Relaxed structures from a DFT study of these cases:
- the reaction Ti(OCH3)3* + CH3OH(g) → Ti(OCH3)4* + H* (on O) at a top Ti atom (originally bonded to 5 O) on bare anatase TiO2(101)
- the reaction Ti(OCH3)4* + 4 H* (on O) → Ti vacancy holding 4 H + Ti(OCH3)4(g) at a top Ti atom (originally bonded to 5 O) on bare anatase TiO2(101)
- the reaction Ti* + 4 CH3OH(g) → Ti vacancy holding 4 H + Ti(OCH3)4(g) at a top Ti atom (originally bonded to 5 O) on bare anatase TiO2(101)
- the etch reaction TiO2(s) + 4 CH3OH(g) → Ti(OCH3)4(g) + 2 H2O(g) of bulk TiO2 (I41/amd)
- a top Ti atom (originally bonded to 5 O) carrying 3 OCH3 (the surface has 3 H on its O atoms) on bare anatase TiO2(101)
- a top Ti atom (originally bonded to 5 O) carrying 4 OCH3 (the surface has 4 H on its O atoms) on bare anatase TiO2(101)

They can include metastable forms and reference structures, such as a clean host or a free molecule. Learned potentials proposed many of the starting structures, and made any amorphous part.

A slab (4 C, 16 H, 132 O and 64 Ti atoms), relaxed in r2SCAN+rVV10 with the first 48 atoms held:
216
Lattice="12.7285 0 0 -3.7716 12.1569 0 0 0 32.5" pbc="T T F"
O 11.499 0.903 6
O 6.255 2.423 6
O 1.01 3.942 6
O 8.494 5.462 6
O 3.249 6.982 6
O -1.995 8.501 6
O 5.488 10.021 6
O 0.244 11.54 6
O 8.688 0.63 6.66
O 3.443 2.15 6.66
O 10.927 3.67 6.66
O 5.682 5.189 6.66
O 0.438 6.709 6.66
O 7.922 8.229 6.66
O 2.677 9.748 6.66
O -2.568 11.268 6.66
Ti 2.732 0.33 6.878
Ti 10.216 1.849 6.878
Ti 4.971 3.369 6.878
Ti -0.273 4.889 6.878
Ti 7.211 6.408 6.878
Ti 1.966 7.928 6.878
Ti 9.45 9.448 6.878
Ti 4.205 10.967 6.878
Ti 12.449 0.203 7.408
O 1.151 1.494 7.402
Ti 7.205 1.722 7.408
O 8.635 3.014 7.402
Ti 1.96 3.242 7.408
O 3.39 4.533 7.402
Ti 9.444 4.762 7.408
O -1.854 6.053 7.402
Ti 4.199 6.281 7.408
O 5.63 7.573 7.402
Ti -1.045 7.801 7.408
O 0.385 9.092 7.402
Ti 6.439 9.32 7.408
O 7.869 10.612 7.402
Ti 1.194 10.84 7.408
O 2.624 12.132 7.402
O 10.98 1.286 8.378
O 5.735 2.806 8.378
O 0.491 4.326 8.378
O 7.974 5.845 8.378
O 2.73 7.365 8.378
O -2.515 8.884 8.378
O 4.969 10.404 8.378
O -0.276 11.924 8.378
O 7.545 1.469 9.446
O 9.784 4.511 9.443
O -0.705 7.552 9.442
O 2.309 2.984 9.46
O 4.538 6.025 9.451
O 6.784 9.074 9.453
O 1.54 10.586 9.46
O -3.701 12.104 9.46
Ti 11.404 0.976 10.321
Ti 6.133 2.505 10.318
Ti 0.911 4.011 10.321
Ti 8.377 5.55 10.318
Ti 3.131 7.071 10.321
Ti -2.115 8.597 10.317
Ti 5.37 10.107 10.324
Ti 0.142 11.617 10.306
O 4.7 1.223 10.384
O -0.542 2.741 10.38
O 6.932 4.268 10.375
O 1.698 5.78 10.383
O 9.171 7.31 10.376
O 3.93 8.825 10.379
O -1.309 10.345 10.383
O 6.177 11.858 10.386
O 2.378 0.592 10.945
O 9.858 2.113 10.918
O 4.613 3.63 10.942
O -0.633 5.151 10.915
O 6.851 6.674 10.929
O 1.608 8.191 10.925
O 9.093 9.713 10.943
O 3.848 11.23 10.931
Ti 8.439 0.825 10.979
Ti 3.188 2.33 11.026
Ti 10.672 3.856 10.975
Ti 5.425 5.378 10.982
Ti 0.176 6.889 10.969
Ti 7.662 8.42 10.989
Ti 2.432 9.928 11.032
Ti -2.813 11.461 11.027
O 6.995 1.88 11.841
O 9.231 4.922 11.837
O 4 6.461 11.85
O -1.258 7.961 11.836
O 0.983 11.001 11.847
O 12.249 0.361 11.853
O 1.752 3.386 11.852
O 6.207 9.46 11.854
O 8.762 0.565 12.941
O 10.997 3.614 12.935
O 5.759 5.135 12.948
O 0.514 6.66 12.926
O 3.531 2.081 12.997
O 7.995 8.173 12.954
O 2.755 9.685 12.992
O -2.476 11.206 12.993
Ti 12.613 0.092 13.821
Ti 7.315 1.63 13.791
Ti 2.118 3.116 13.82
Ti 9.567 4.679 13.794
Ti 4.304 6.189 13.8
O 10.367 6.43 13.849
Ti -0.93 7.734 13.783
Ti 6.555 9.247 13.814
Ti 1.33 10.745 13.768
O 5.9 0.343 13.881
O 0.677 1.844 13.885
O 8.133 3.387 13.85
O 2.895 4.893 13.851
O -0.11 9.464 13.879
O 7.374 10.98 13.858
O 5.145 7.926 13.973
O 11.065 1.233 14.389
O 5.822 2.738 14.444
Ti -0.866 2.978 14.447
O 0.564 4.258 14.369
O 8.053 5.791 14.434
Ti 1.352 5.998 14.427
O 2.805 7.296 14.438
O -2.423 8.829 14.445
Ti 6.615 4.498 14.454
Ti 8.854 7.553 14.464
O 5.051 10.342 14.46
O -0.192 11.869 14.457
Ti 5.865 12.114 14.455
Ti 4.392 1.441 14.592
Ti 3.625 9.038 14.622
Ti -1.604 10.583 14.587
O 8.22 0.995 15.326
O 10.458 4.024 15.324
O 5.179 5.512 15.341
O -0.052 7.046 15.31
O 7.464 8.624 15.347
O 2.97 2.523 15.389
O 2.153 10.147 15.353
O -3.051 11.628 15.381
O -0.457 2.687 16.402
O 6.996 4.206 16.409
O 1.705 5.664 16.375
O 9.255 7.274 16.418
H 5.905 7.429 16.389
O 6.282 11.862 16.407
O 4.765 1.155 16.519
O 3.883 8.792 16.542
O -1.217 10.316 16.513
O 6.378 7.06 17.154
Ti 2.581 9.843 17.232
Ti 8.521 0.744 17.323
O 9.358 2.506 17.342
O -1.145 5.519 17.348
Ti 0.286 6.866 17.304
O 1.066 8.593 17.285
O 3.332 11.61 17.324
Ti 3.356 2.197 17.417
Ti 10.805 3.768 17.351
Ti 5.515 5.237 17.363
Ti 7.852 8.391 17.402
O 8.598 10.105 17.395
Ti -2.628 11.344 17.411
O 1.911 0.945 17.454
O 4.115 4 17.458
H 3.919 7.265 17.601
Ti 0.305 2.135 17.91
Ti 7.803 3.666 17.891
Ti 2.436 5.116 17.877
Ti 10.021 6.655 17.889
Ti 7.056 11.382 17.928
O 3.977 6.374 18.009
O 7.095 1.877 18.104
O 9.318 4.861 18.146
O -1.215 7.869 18.099
O 12.343 0.336 18.186
Ti 5.603 0.611 18.16
O 1.809 3.329 18.162
Ti -0.444 9.668 18.151
O 6.431 9.538 18.29
O 1.028 10.977 18.332
H 5.495 9.315 18.381
O 1.247 6.172 18.748
O 9.475 0.081 18.774
O 11.741 3.077 18.779
O 6.513 4.663 18.769
O 8.716 7.614 18.789
O 4.269 1.635 18.889
O -1.835 10.63 18.879
O 2.989 9.437 19.128
H 2.951 8.503 19.37
O 6.351 0.051 19.945
O 0.294 9.122 19.944
Ti 1.595 10.556 20.402
H 7.739 1.379 20.663
H -0.56 7.418 20.7
C 6.77 0.964 20.95
C -0.481 8.48 20.947
H 3.103 1.034 21.049
H -1.479 8.924 20.994
H 6.036 1.769 21.052
H -1.659 11.718 21.12
H 4.584 9.775 21.302
O 0.362 11.445 21.327
C 2.989 0.063 21.539
H 3.789 8.235 21.698
O 2.574 9.903 21.764
H 6.869 0.441 21.902
H 0.01 8.587 21.916
C 3.831 9.303 21.941
H 2.847 0.212 22.614
H 4.132 9.405 22.987

A slab (4 C, 16 H, 132 O and 64 Ti atoms), relaxed in r2SCAN+rVV10 with the first 48 atoms held:
216
Lattice="12.7285 0 0 -3.7716 12.1569 0 0 0 32.5" pbc="T T F"
O 11.499 0.903 6
O 6.255 2.423 6
O 1.01 3.942 6
O 8.494 5.462 6
O 3.249 6.982 6
O -1.995 8.501 6
O 5.488 10.021 6
O 0.244 11.54 6
O 8.688 0.63 6.66
O 3.443 2.15 6.66
O 10.927 3.67 6.66
O 5.682 5.189 6.66
O 0.438 6.709 6.66
O 7.922 8.229 6.66
O 2.677 9.748 6.66
O -2.568 11.268 6.66
Ti 2.732 0.33 6.878
Ti 10.216 1.849 6.878
Ti 4.971 3.369 6.878
Ti -0.273 4.889 6.878
Ti 7.211 6.408 6.878
Ti 1.966 7.928 6.878
Ti 9.45 9.448 6.878
Ti 4.205 10.967 6.878
Ti 12.449 0.203 7.408
O 1.151 1.494 7.402
Ti 7.205 1.722 7.408
O 8.635 3.014 7.402
Ti 1.96 3.242 7.408
O 3.39 4.533 7.402
Ti 9.444 4.762 7.408
O -1.854 6.053 7.402
Ti 4.199 6.281 7.408
O 5.63 7.573 7.402
Ti -1.045 7.801 7.408
O 0.385 9.092 7.402
Ti 6.439 9.32 7.408
O 7.869 10.612 7.402
Ti 1.194 10.84 7.408
O 2.624 12.132 7.402
O 10.98 1.286 8.378
O 5.735 2.806 8.378
O 0.491 4.326 8.378
O 7.974 5.845 8.378
O 2.73 7.365 8.378
O -2.515 8.884 8.378
O 4.969 10.404 8.378
O -0.276 11.924 8.378
O 7.547 1.472 9.449
O 9.785 4.511 9.445
O 4.543 6.029 9.447
O -0.704 7.549 9.448
O 6.782 9.068 9.447
O 2.307 2.984 9.456
O 1.539 10.588 9.456
O -3.702 12.105 9.457
Ti 11.4 0.979 10.321
Ti 6.135 2.507 10.32
Ti 0.908 4.016 10.321
Ti 8.375 5.55 10.32
Ti 3.13 7.073 10.322
Ti -2.112 8.591 10.319
Ti 5.368 10.109 10.322
Ti 0.14 11.616 10.317
O 4.7 1.224 10.381
O -0.541 2.741 10.381
O 6.935 4.267 10.377
O 1.694 5.781 10.382
O 9.174 7.306 10.377
O 3.932 8.824 10.386
O -1.311 10.341 10.381
O 6.175 11.863 10.383
O 2.375 0.592 10.943
O 9.86 2.114 10.92
O 4.612 3.631 10.934
O -0.632 5.15 10.92
O 6.852 6.672 10.937
O 1.607 8.189 10.931
O 9.093 9.712 10.934
O 3.849 11.233 10.932
Ti 8.437 0.826 10.982
Ti 3.189 2.329 11.011
Ti 10.671 3.858 10.976
Ti 5.42 5.38 10.98
Ti 0.178 6.891 10.98
Ti 7.662 8.423 10.98
Ti 2.422 9.937 11.021
Ti -2.815 11.457 11.014
O 6.992 1.881 11.847
O 9.233 4.917 11.841
O 3.991 6.438 11.841
O -1.26 7.957 11.845
O 6.229 9.475 11.841
O 0.975 11.001 11.847
O 12.25 0.357 11.852
O 1.754 3.387 11.85
O 8.774 0.586 12.945
O 11.003 3.613 12.942
O 0.509 6.642 12.942
O 3.541 2.082 12.981
O 5.753 5.119 12.953
O 8.011 8.181 12.953
O 2.746 9.698 12.964
O -2.474 11.193 12.985
Ti 12.614 0.091 13.814
Ti 7.318 1.63 13.797
Ti 2.114 3.121 13.811
Ti 9.563 4.674 13.797
Ti 4.313 6.187 13.806
Ti -0.925 7.72 13.795
Ti 6.566 9.242 13.806
Ti 1.346 10.727 13.806
O 5.907 0.337 13.879
O 0.675 1.845 13.879
O 8.133 3.384 13.87
O 2.898 4.884 13.862
O 10.371 6.422 13.869
O 5.15 7.928 13.883
O -0.107 9.45 13.88
O 7.39 10.979 13.865
O 11.074 1.227 14.405
O 0.574 4.253 14.402
O 8.05 5.789 14.413
Ti 1.368 6 14.45
O 2.807 7.293 14.401
O 5.062 10.354 14.395
O -0.191 11.86 14.439
O 5.827 2.733 14.471
Ti -0.864 2.978 14.452
Ti 6.605 4.505 14.466
Ti 8.848 7.549 14.468
O -2.419 8.817 14.471
Ti 3.649 9.035 14.546
Ti 5.87 12.11 14.453
Ti 4.389 1.433 14.552
Ti -1.602 10.575 14.559
O 8.217 0.977 15.336
O 10.455 4.016 15.334
O -0.037 7.052 15.331
O 2.973 2.499 15.368
O 5.18 5.536 15.351
O 7.443 8.606 15.352
O 2.175 10.114 15.36
O -3.04 11.612 15.373
O -0.464 2.683 16.413
O 7.005 4.265 16.422
O 1.745 5.705 16.41
O 9.201 7.242 16.426
O 4.008 8.786 16.392
O 6.264 11.835 16.415
O 4.752 1.1 16.501
O -1.182 10.323 16.51
H 5.517 7.659 16.845
Ti 8.518 0.72 17.322
Ti 0.3 6.845 17.317
O 6.228 7.134 17.279
Ti 2.734 9.701 17.261
O 1.889 0.947 17.42
Ti 3.34 2.199 17.385
O 9.347 2.5 17.364
Ti 10.795 3.766 17.355
O 4.1 4.008 17.381
Ti 5.49 5.262 17.403
O -1.156 5.527 17.361
Ti 7.798 8.386 17.406
O 1.12 8.584 17.36
O 8.581 10.088 17.388
Ti -2.641 11.346 17.391
O 3.337 11.567 17.381
Ti 0.293 2.126 17.918
Ti 7.793 3.669 17.884
Ti 2.425 5.097 17.936
Ti 9.999 6.66 17.89
Ti 7.047 11.366 17.941
Ti 5.607 0.603 18.097
O 7.068 1.858 18.065
O 9.304 4.864 18.149
O -1.214 7.89 18.087
Ti -0.45 9.651 18.113
O 12.34 0.324 18.192
O 1.812 3.31 18.186
O 3.97 6.236 18.324
O 6.42 9.55 18.343
H 3.882 7.197 18.531
O 1.1 10.918 18.474
H 5.486 9.334 18.555
O 9.475 0.082 18.786
O 4.24 1.622 18.843
O 11.734 3.076 18.786
O 6.492 4.62 18.786
O 1.191 6.121 18.777
O 8.701 7.617 18.79
O 3.574 9.008 18.838
O -1.821 10.662 18.856
H 3.23 9.136 19.74
O 6.147 0.21 20.043
O 0.159 9.258 20.033
Ti 1.258 10.814 20.463
H 5.895 2.137 20.739
H -0.48 7.441 20.735
H 7.557 1.487 20.814
C 6.498 1.249 20.946
H -1.632 8.794 20.948
C -0.578 8.501 20.981
H -1.679 12.081 20.953
H 4.379 10.939 21.226
H 3.141 1.31 21.337
O 2.586 9.912 21.317
C 2.846 0.305 21.648
O 0.205 11.611 21.652
C 3.81 10.302 21.911
H 6.325 0.928 21.975
H -0.182 8.673 21.984
H 4.394 9.405 22.132
H 2.431 0.34 22.658
H 3.628 10.842 22.845

A molecule (4 C, 12 H, 4 O and 1 Ti atoms), relaxed in r2SCAN+rVV10:
21
pbc="F F F"
Ti 0.003 0.002 -0.012
O -1.177 -0.896 1.015
C -1.614 -2.193 1.313
H -1.41 -2.426 2.362
H -2.693 -2.27 1.146
H -1.111 -2.936 0.685
O 1.151 0.948 1.008
C 1.573 2.257 1.273
H 1.091 2.972 0.599
H 1.33 2.528 2.305
H 2.657 2.332 1.142
O 0.942 -1.184 -0.995
C 2.252 -1.628 -1.219
H 2.314 -2.707 -1.05
H 2.546 -1.423 -2.253
H 2.959 -1.129 -0.548
O -0.907 1.14 -1.076
C -2.212 1.564 -1.362
H -2.282 2.65 -1.255
H -2.474 1.301 -2.392
H -2.937 1.099 -0.686
